Relaxed point defects in InMg2Sb2 (P-3m1)

Each is one defect in a periodic cell, named by the atoms that it adds and removes. Nearby atoms may have rearranged, and its site needn't be the most stable one. Unless it was free, the lattice is the bulk crystal's, which may come from another functional.

One interstitial H atom (HIn3Mg6Sb6), relaxed in r2SCAN with the lattice free:
16
Lattice="0 0.0269 7.623 6.9668 4.1258 0.0145 -6.9667 4.1259 0.0144" pbc="T T T"
In -0.044 0.146 0.106
In -2.296 4.272 0.121
H 2.313 3.196 0.247
Sb 2.313 6.839 1.871
Sb -0.147 2.649 1.982
Sb -2.193 6.775 1.996
Mg 2.313 1.4 2.709
Mg 0.044 5.355 2.874
Mg 4.583 5.355 2.874
Mg 2.313 6.812 4.763
Mg -0.005 2.656 4.897
Mg -2.335 6.782 4.912
Sb -4.653 5.293 5.679
Sb -0.002 5.364 5.788
Sb 4.629 5.364 5.788
In 2.313 4.892 7.436
